Relaxed structures from a DFT study of Ni(CH2CHCH2)(CH2CHCH) adsorbed on Si-terminated NiSi2(111)

They can include metastable forms and reference structures, such as a clean host or a free molecule. Learned potentials proposed many of the starting structures, and made any amorphous part.

A slab (C6H9Ni37Si72), relaxed in rev-vdW-DF2 with the first 54 atoms held:
124
Lattice="11.5344 0 0 -5.7672 9.9891 0 0 0 27.5" pbc="T T F"
Si 0 2.22 6
Si 3.845 2.22 6
Si 7.69 2.22 6
Si -1.922 5.55 6
Si 1.922 5.55 6
Si 5.767 5.55 6
Si -3.845 8.879 6
Si 0 8.879 6
Si 3.845 8.879 6
Ni 1.922 1.11 6.785
Ni 5.767 1.11 6.785
Ni 9.612 1.11 6.785
Ni 0 4.44 6.785
Ni 3.845 4.44 6.785
Ni 7.69 4.44 6.785
Ni -1.922 7.769 6.785
Ni 1.922 7.769 6.785
Ni 5.767 7.769 6.785
Si 0 0 7.57
Si 3.845 0 7.57
Si 7.69 0 7.57
Si -1.922 3.33 7.57
Si 1.922 3.33 7.57
Si 5.767 3.33 7.57
Si -3.845 6.659 7.57
Si 0 6.659 7.57
Si 3.845 6.659 7.57
Si 1.922 1.11 9.139
Si 5.767 1.11 9.139
Si 9.612 1.11 9.139
Si 0 4.44 9.139
Si 3.845 4.44 9.139
Si 7.69 4.44 9.139
Si -1.922 7.769 9.139
Si 1.922 7.769 9.139
Si 5.767 7.769 9.139
Ni 0 0 9.924
Ni 3.845 0 9.924
Ni 7.69 0 9.924
Ni -1.922 3.33 9.924
Ni 1.922 3.33 9.924
Ni 5.767 3.33 9.924
Ni -3.845 6.659 9.924
Ni 0 6.659 9.924
Ni 3.845 6.659 9.924
Si 0 2.22 10.709
Si 3.845 2.22 10.709
Si 7.69 2.22 10.709
Si -1.922 5.55 10.709
Si 1.922 5.55 10.709
Si 5.767 5.55 10.709
Si -3.845 8.879 10.709
Si 0 8.879 10.709
Si 3.845 8.879 10.709
Si -1.89 3.31 12.29
Si 1.952 3.304 12.282
Si 5.799 3.312 12.278
Si -3.801 6.643 12.281
Si 0.037 6.636 12.281
Si 3.863 6.641 12.271
Si -5.736 9.973 12.28
Si -1.872 9.966 12.272
Si 1.944 9.97 12.271
Ni 3.888 2.19 13.044
Ni 5.792 5.54 13.041
Ni -3.787 8.87 13.041
Ni 3.857 8.861 13.04
Ni 0.032 2.193 13.067
Ni 7.711 2.193 13.051
Ni -1.879 5.536 13.059
Ni 1.96 5.524 13.067
Ni 0.045 8.845 13.081
Si 9.636 1.09 13.839
Si 3.884 4.404 13.838
Si 7.728 4.419 13.805
Si 5.802 7.766 13.751
Si 1.968 1.099 13.856
Si 5.804 1.078 13.874
Si 0.038 4.412 13.865
Si -1.882 7.745 13.875
Si 1.968 7.731 13.892
Si 3.913 2.171 15.435
Si 5.815 5.537 15.432
Si -3.763 8.87 15.436
Si 3.88 8.856 15.442
Si 0.057 2.175 15.481
Si 7.733 2.197 15.459
Si -1.843 5.512 15.484
Si 1.989 5.493 15.483
Si 0.078 8.817 15.476
Ni 5.824 7.801 15.986
Ni 9.645 1.083 16.12
Ni 3.928 4.373 16.12
Ni 7.745 4.439 16.054
Ni 1.998 1.085 16.163
Ni 5.829 1.058 16.184
Ni 0.064 4.387 16.159
Ni -1.866 7.722 16.184
Ni 2.012 7.695 16.205
Si -1.899 3.306 16.946
Si 1.998 3.303 16.918
Si 5.866 3.305 16.945
Si 0.065 6.605 16.939
Si 4.031 6.601 16.933
Si 7.656 6.65 16.876
Si -1.867 9.949 16.897
Si 2.003 9.933 16.909
Si -5.73 9.955 16.886
Ni 6.969 4.508 18.509
C 7.174 6.536 18.677
C 4.512 6.543 18.796
H 7.631 1.956 18.927
C 9.437 3.234 18.868
H -1.405 2.443 19.219
H 4.195 7.52 19.22
C 8.014 2.929 19.256
H -1.755 4.193 19.294
H 3.851 5.792 19.264
C 5.937 6.312 19.277
H -3.513 6.607 19.38
C 7.323 3.611 20.27
H 5.969 6.253 20.373
H 6.414 3.176 20.694
H 7.84 4.341 20.902

A slab (C6H9Ni37Si72), relaxed in rev-vdW-DF2 with the first 54 atoms held:
124
Lattice="11.5344 0 0 -5.7672 9.9891 0 0 0 27.5" pbc="T T F"
Si 0 2.22 6
Si 3.845 2.22 6
Si 7.69 2.22 6
Si -1.922 5.55 6
Si 1.922 5.55 6
Si 5.767 5.55 6
Si -3.845 8.879 6
Si 0 8.879 6
Si 3.845 8.879 6
Ni 1.922 1.11 6.785
Ni 5.767 1.11 6.785
Ni 9.612 1.11 6.785
Ni 0 4.44 6.785
Ni 3.845 4.44 6.785
Ni 7.69 4.44 6.785
Ni -1.922 7.769 6.785
Ni 1.922 7.769 6.785
Ni 5.767 7.769 6.785
Si 0 0 7.57
Si 3.845 0 7.57
Si 7.69 0 7.57
Si -1.922 3.33 7.57
Si 1.922 3.33 7.57
Si 5.767 3.33 7.57
Si -3.845 6.659 7.57
Si 0 6.659 7.57
Si 3.845 6.659 7.57
Si 1.922 1.11 9.139
Si 5.767 1.11 9.139
Si 9.612 1.11 9.139
Si 0 4.44 9.139
Si 3.845 4.44 9.139
Si 7.69 4.44 9.139
Si -1.922 7.769 9.139
Si 1.922 7.769 9.139
Si 5.767 7.769 9.139
Ni 0 0 9.924
Ni 3.845 0 9.924
Ni 7.69 0 9.924
Ni -1.922 3.33 9.924
Ni 1.922 3.33 9.924
Ni 5.767 3.33 9.924
Ni -3.845 6.659 9.924
Ni 0 6.659 9.924
Ni 3.845 6.659 9.924
Si 0 2.22 10.709
Si 3.845 2.22 10.709
Si 7.69 2.22 10.709
Si -1.922 5.55 10.709
Si 1.922 5.55 10.709
Si 5.767 5.55 10.709
Si -3.845 8.879 10.709
Si 0 8.879 10.709
Si 3.845 8.879 10.709
Si -1.893 3.301 12.283
Si 1.949 3.317 12.281
Si 5.807 3.31 12.285
Si -3.8 6.631 12.272
Si 0.013 6.638 12.278
Si 3.88 6.639 12.284
Si -5.728 9.965 12.273
Si -1.893 9.977 12.274
Si 1.953 9.969 12.284
Ni 0.039 2.192 13.049
Ni 1.933 5.544 13.038
Ni 5.822 5.538 13.045
Ni 0.016 8.858 13.044
Ni 3.893 8.859 13.05
Ni 3.872 2.204 13.061
Ni 7.722 2.194 13.066
Ni -1.889 5.51 13.079
Ni -3.799 8.848 13.052
Si 1.958 1.077 13.841
Si 5.799 1.087 13.848
Si 3.879 4.437 13.787
Si 1.95 7.765 13.799
Si 9.65 1.093 13.862
Si 0.041 4.402 13.866
Si 7.72 4.404 13.891
Si -1.883 7.729 13.866
Si 5.816 7.749 13.861
Si 5.838 5.519 15.447
Si -3.764 8.817 15.437
Si 3.914 8.866 15.437
Si 0.055 2.16 15.452
Si 3.897 2.202 15.459
Si 7.74 2.17 15.487
Si -1.87 5.465 15.497
Si 1.94 5.552 15.464
Si 0.038 8.851 15.453
Ni 3.874 4.47 16.024
Ni 1.988 1.036 16.122
Ni 5.8 1.081 16.136
Ni 1.983 7.789 16.056
Ni 9.672 1.075 16.169
Ni 0.078 4.351 16.152
Ni 7.711 4.37 16.202
Ni -1.857 7.687 16.16
Ni 5.848 7.746 16.17
Si -1.854 3.295 16.946
Si 2.071 3.264 16.926
Si -3.787 6.602 16.921
Si 3.911 6.664 16.863
Si -1.858 9.92 16.904
Si -5.702 9.959 16.89
Si 1.959 9.953 16.908
Si 5.696 3.307 16.962
Si 0.114 6.598 16.958
Ni 3.001 5.241 18.305
C 2.553 3.258 18.738
C 5.236 3.337 18.835
C 0.267 6.709 18.892
H 0.219 7.795 19.088
H 5.643 2.409 19.287
C 3.802 3.48 19.312
H 5.835 4.157 19.278
H -0.662 6.253 19.269
H 2.81 7.762 19.35
H 1.728 3.147 19.454
C 1.464 6.092 19.552
C 2.691 6.731 19.694
H 1.263 5.202 20.156
H 3.778 3.546 20.413
H 3.405 6.398 20.454

A slab (C6H9Ni37Si72), relaxed in rev-vdW-DF2 with the first 54 atoms held:
124
Lattice="11.5344 0 0 -5.7672 9.9891 0 0 0 27.5" pbc="T T F"
Si 0 2.22 6
Si 3.845 2.22 6
Si 7.69 2.22 6
Si -1.922 5.55 6
Si 1.922 5.55 6
Si 5.767 5.55 6
Si -3.845 8.879 6
Si 0 8.879 6
Si 3.845 8.879 6
Ni 1.922 1.11 6.785
Ni 5.767 1.11 6.785
Ni 9.612 1.11 6.785
Ni 0 4.44 6.785
Ni 3.845 4.44 6.785
Ni 7.69 4.44 6.785
Ni -1.922 7.769 6.785
Ni 1.922 7.769 6.785
Ni 5.767 7.769 6.785
Si 0 0 7.57
Si 3.845 0 7.57
Si 7.69 0 7.57
Si -1.922 3.33 7.57
Si 1.922 3.33 7.57
Si 5.767 3.33 7.57
Si -3.845 6.659 7.57
Si 0 6.659 7.57
Si 3.845 6.659 7.57
Si 1.922 1.11 9.139
Si 5.767 1.11 9.139
Si 9.612 1.11 9.139
Si 0 4.44 9.139
Si 3.845 4.44 9.139
Si 7.69 4.44 9.139
Si -1.922 7.769 9.139
Si 1.922 7.769 9.139
Si 5.767 7.769 9.139
Ni 0 0 9.924
Ni 3.845 0 9.924
Ni 7.69 0 9.924
Ni -1.922 3.33 9.924
Ni 1.922 3.33 9.924
Ni 5.767 3.33 9.924
Ni -3.845 6.659 9.924
Ni 0 6.659 9.924
Ni 3.845 6.659 9.924
Si 0 2.22 10.709
Si 3.845 2.22 10.709
Si 7.69 2.22 10.709
Si -1.922 5.55 10.709
Si 1.922 5.55 10.709
Si 5.767 5.55 10.709
Si -3.845 8.879 10.709
Si 0 8.879 10.709
Si 3.845 8.879 10.709
Si -1.894 3.324 12.272
Si 1.951 3.316 12.282
Si 5.794 3.305 12.281
Si -3.816 6.63 12.276
Si 3.872 6.647 12.287
Si 0.036 6.658 12.276
Si -5.738 9.972 12.282
Si -1.881 9.957 12.275
Si 1.96 9.978 12.281
Ni 0.019 2.216 13.042
Ni 3.877 2.176 13.036
Ni -3.803 8.841 13.034
Ni 7.725 2.213 13.05
Ni -1.88 5.546 13.06
Ni 1.942 5.539 13.052
Ni 5.797 5.519 13.067
Ni 0.048 8.874 13.079
Ni 3.879 8.864 13.062
Si 1.942 1.078 13.78
Si 3.865 4.407 13.807
Si 7.735 4.427 13.846
Si 5.805 7.748 13.836
Si 5.81 1.107 13.873
Si 9.639 1.095 13.86
Si 0.033 4.428 13.876
Si -1.873 7.765 13.87
Si 1.967 7.751 13.885
Si 0.02 2.2 15.433
Si -1.847 5.56 15.449
Si -3.783 8.831 15.439
Si 3.87 2.145 15.453
Si 7.758 2.212 15.457
Si 1.964 5.528 15.46
Si 5.81 5.502 15.463
Si 0.093 8.89 15.497
Si 3.911 8.854 15.479
Ni 1.906 1.056 16.025
Ni 3.852 4.356 16.054
Ni 7.778 4.442 16.127
Ni 5.833 7.72 16.115
Ni 5.84 1.149 16.166
Ni 9.654 1.085 16.165
Ni 0.048 4.419 16.192
Ni 2.014 7.739 16.188
Ni -1.827 7.783 16.167
Si -1.874 3.311 16.894
Si 1.977 3.261 16.906
Si 3.946 6.541 16.934
Si -3.768 6.665 16.9
Si 0.074 6.652 16.924
Si -5.713 9.947 16.89
Si 1.959 9.981 16.941
Si 3.859 0.051 16.952
Si 5.787 3.415 16.958
Ni 3.64 3.326 18.45
C 5.591 3.935 18.755
C 4.184 6.225 18.813
C 3.648 0.287 18.865
H 1.811 1.464 19.115
H 4.768 7.077 19.217
H -2.658 9.364 19.187
H 4.659 0.259 19.304
C 2.887 1.5 19.307
C 4.817 4.947 19.319
H 3.181 6.321 19.274
H 6.099 3.294 19.49
C 3.369 2.429 20.226
H 4.816 4.937 20.419
H 4.337 2.278 20.712
H 2.669 3.091 20.749

A slab (C6H9Ni37Si72), relaxed in rev-vdW-DF2 with the first 54 atoms held:
124
Lattice="11.5344 0 0 -5.7672 9.9891 0 0 0 27.5" pbc="T T F"
Si 0 2.22 6
Si 3.845 2.22 6
Si 7.69 2.22 6
Si -1.922 5.55 6
Si 1.922 5.55 6
Si 5.767 5.55 6
Si -3.845 8.879 6
Si 0 8.879 6
Si 3.845 8.879 6
Ni 1.922 1.11 6.785
Ni 5.767 1.11 6.785
Ni 9.612 1.11 6.785
Ni 0 4.44 6.785
Ni 3.845 4.44 6.785
Ni 7.69 4.44 6.785
Ni -1.922 7.769 6.785
Ni 1.922 7.769 6.785
Ni 5.767 7.769 6.785
Si 0 0 7.57
Si 3.845 0 7.57
Si 7.69 0 7.57
Si -1.922 3.33 7.57
Si 1.922 3.33 7.57
Si 5.767 3.33 7.57
Si -3.845 6.659 7.57
Si 0 6.659 7.57
Si 3.845 6.659 7.57
Si 1.922 1.11 9.139
Si 5.767 1.11 9.139
Si 9.612 1.11 9.139
Si 0 4.44 9.139
Si 3.845 4.44 9.139
Si 7.69 4.44 9.139
Si -1.922 7.769 9.139
Si 1.922 7.769 9.139
Si 5.767 7.769 9.139
Ni 0 0 9.924
Ni 3.845 0 9.924
Ni 7.69 0 9.924
Ni -1.922 3.33 9.924
Ni 1.922 3.33 9.924
Ni 5.767 3.33 9.924
Ni -3.845 6.659 9.924
Ni 0 6.659 9.924
Ni 3.845 6.659 9.924
Si 0 2.22 10.709
Si 3.845 2.22 10.709
Si 7.69 2.22 10.709
Si -1.922 5.55 10.709
Si 1.922 5.55 10.709
Si 5.767 5.55 10.709
Si -3.845 8.879 10.709
Si 0 8.879 10.709
Si 3.845 8.879 10.709
Si -1.886 3.315 12.282
Si 1.969 3.297 12.273
Si 5.81 3.315 12.279
Si -3.808 6.645 12.292
Si 0.028 6.637 12.28
Si 3.879 6.63 12.28
Si -5.737 9.972 12.279
Si -1.892 9.98 12.271
Si 1.941 9.975 12.272
Ni 0.048 2.198 13.046
Ni 1.961 5.503 13.041
Ni -3.807 8.879 13.049
Ni 0.015 8.869 13.047
Ni 3.863 8.861 13.041
Ni 3.906 2.201 13.073
Ni 7.727 2.194 13.059
Ni -1.885 5.532 13.064
Ni 5.802 5.527 13.065
Si 9.659 1.094 13.834
Si 1.941 7.738 13.759
Si 5.807 7.755 13.791
Si 1.978 1.1 13.86
Si 5.824 1.081 13.894
Si 0.031 4.411 13.858
Si 3.889 4.418 13.871
Si 7.731 4.416 13.857
Si -1.9 7.749 13.864
Si 0.075 2.189 15.436
Si 1.971 5.477 15.436
Si 3.873 8.846 15.438
Si 3.955 2.185 15.465
Si 7.764 2.187 15.473
Si -1.865 5.519 15.485
Si 5.843 5.518 15.495
Si 0.025 8.839 15.453
Si -3.799 8.869 15.462
Ni 1.917 7.689 15.994
Ni 5.804 7.751 16.031
Ni 9.697 1.083 16.11
Ni 7.759 4.404 16.141
Ni 5.882 1.049 16.209
Ni 2.02 1.104 16.16
Ni 0.056 4.388 16.164
Ni 3.923 4.412 16.175
Ni -1.908 7.739 16.16
Si -1.871 3.282 16.919
Si 1.99 3.311 16.894
Si 5.847 3.286 16.928
Si 0.042 6.635 16.896
Si 3.848 6.688 16.864
Si 2.073 9.841 16.945
Si -1.837 9.949 16.909
Si -5.678 9.976 16.916
Si 7.678 6.645 16.987
Ni 5.336 8.514 18.523
C 3.801 7.149 18.672
H -3.619 9.263 18.84
C 2.395 9.425 18.799
C 7.482 6.498 18.926
H 6.967 5.536 19.09
H 1.401 9.15 19.215
H 8.436 0.387 19.288
H -3.01 6.36 19.275
C 3.369 8.342 19.264
H 4.148 6.368 19.364
C -4.447 8.956 19.487
C 6.808 7.603 19.684
H -4.74 9.694 20.24
H 3.435 8.349 20.363
H 6.252 7.304 20.58
